Relaxed surfaces of HfTi3Si4 (Pm)

Miller indices refer to the conventional cell with roughly a = 6.6 Å, b = 3.7 Å, c = 5.0 Å, beta = 90.1°. A slab's termination, or an adsorbate's site, needn't be the most stable one. Unless it was free, the lattice is the bulk crystal's, which may come from another functional.

A (210) slab (5 Hf, 20 Si and 15 Ti atoms), relaxed in r2SCAN with the first 12 atoms held:
40
Lattice="5.0593 0 0 -0.0578 9.8733 0 0 0 25.6945" pbc="T T F"
Si 1.774 5.554 10.723
Si 0.697 0.713 10.829
Si 3.188 4.608 12.41
Si 4.218 9.582 12.451
Ti 4.366 2.291 12.578
Ti 3.091 7.231 12.581
Ti 1.845 0.273 13.078
Hf 0.585 5.213 13.082
Si 1.774 2.832 13.178
Si 0.64 7.864 13.284
Si 3.188 1.886 14.866
Si 4.218 6.859 14.906
Si 3.237 0.197 7.403
Si 4.24 5.145 7.445
Ti 4.376 7.669 7.796
Ti 3.103 2.755 7.858
Si 1.797 8.233 8.013
Si 0.632 3.393 8.098
Hf 0.633 0.738 8.216
Ti 1.817 5.681 8.228
Si 3.133 7.336 9.95
Si 4.337 2.435 10.008
Ti 3.142 0.087 10.126
Ti 4.371 5.017 10.105
Ti 1.864 3 10.58
Hf 0.563 7.938 10.592
Ti 3.075 4.51 15.065
Ti 4.33 9.438 15.065
Si 1.823 0.105 15.646
Hf 0.586 2.486 15.565
Ti 1.791 7.416 15.566
Si 0.586 5.138 15.734
Ti 3.114 1.818 17.404
Ti 4.302 6.743 17.422
Si 3.089 9.05 17.538
Si 4.292 4.156 17.585
Ti 1.841 4.749 17.846
Hf 0.509 9.708 17.916
Si 1.679 7.253 18.241
Si 0.711 2.431 18.328

A (001) slab (3 Hf, 12 Si and 9 Ti atoms), relaxed in r2SCAN with the first 8 atoms held:
24
Lattice="3.6659 0 0 0 6.6129 0 0 0 28.8936" pbc="T T F"
Ti 1.833 4.534 12.559
Si 0 6.418 12.64
Si 0 3.066 13.699
Ti 1.833 1.242 13.805
Hf 0 5.535 15.103
Si 1.833 3.61 15.175
Si 1.833 0.456 16.28
Ti 0 2.245 16.334
Si 0 6.439 7.52
Ti 1.833 4.724 7.671
Si 0 3.042 8.497
Ti 1.833 1.154 8.771
Si 1.833 3.557 10.091
Hf 0 5.485 10.054
Si 1.833 0.412 11.233
Ti 0 2.197 11.237
Ti 1.833 4.6 17.648
Si 0 6.462 17.708
Si 0 3.139 18.746
Ti 1.833 1.321 18.827
Hf 0 5.623 20.198
Si 1.833 3.641 20.3
Ti 0 2.117 21.2
Si 1.833 0.477 21.392

A (110) slab (4 Hf, 16 Si and 12 Ti atoms), relaxed in r2SCAN with the first 12 atoms held:
32
Lattice="5.0593 0 0 -0.0578 7.5608 0 0 0 27.3472" pbc="T T F"
Si 3.188 4.24 11.396
Hf 0.585 5.031 11.834
Ti 4.366 2.103 12.307
Si 1.774 2.81 12.699
Si 4.218 7.18 13.026
Ti 1.845 0.357 13.435
Ti 3.091 4.998 13.912
Si 0.64 5.826 14.371
Si 3.188 2.463 14.602
Hf 0.585 3.253 15.041
Ti 4.366 0.326 15.513
Si 1.774 1.032 15.905
Ti 3.056 0.901 7.828
Si 0.503 1.803 7.87
Si 3.181 5.971 8.083
Hf 0.565 6.788 8.703
Ti 4.38 3.823 9.171
Si 1.806 4.501 9.325
Si 4.335 1.376 9.879
Ti 1.879 2.102 10.208
Ti 3.094 6.76 10.72
Si 0.709 0.024 11.197
Si 4.204 5.417 16.191
Ti 1.782 6.165 16.65
Ti 3.063 3.245 17.147
Si 0.593 4.076 17.525
Si 3.146 0.738 17.934
Hf 0.566 1.54 18.222
Ti 4.322 6.125 18.613
Si 1.691 6.896 19.256
Si 4.416 3.675 19.518
Ti 1.904 4.467 19.566

A (010) slab (3 Hf, 12 Si and 9 Ti atoms), relaxed in r2SCAN with the first 8 atoms held:
24
Lattice="5.0593 0 0 -0.0578 6.6126 0 0 0 24.1648" pbc="T T F"
Ti 3.149 2.151 11.166
Si 0.697 3.097 11.166
Ti 4.366 5.453 11.166
Si 1.774 6.261 11.166
Si 3.246 0.268 12.999
Hf 0.642 1.172 12.999
Si 4.276 3.629 12.999
Ti 1.845 4.473 12.999
Si 0.494 3.123 7.404
Si 1.956 6.348 7.398
Ti 3.08 2.176 7.718
Ti 4.438 5.474 7.683
Hf 0.632 1.188 9.293
Ti 1.859 4.489 9.27
Si 3.237 0.267 9.359
Si 4.291 3.633 9.366
Si 0.678 3.084 14.809
Si 1.796 6.277 14.816
Ti 3.123 2.142 14.875
Ti 4.399 5.444 14.868
Ti 1.926 4.443 16.479
Hf 0.593 1.154 16.555
Si 4.46 3.608 16.742
Si 3.115 0.205 16.754
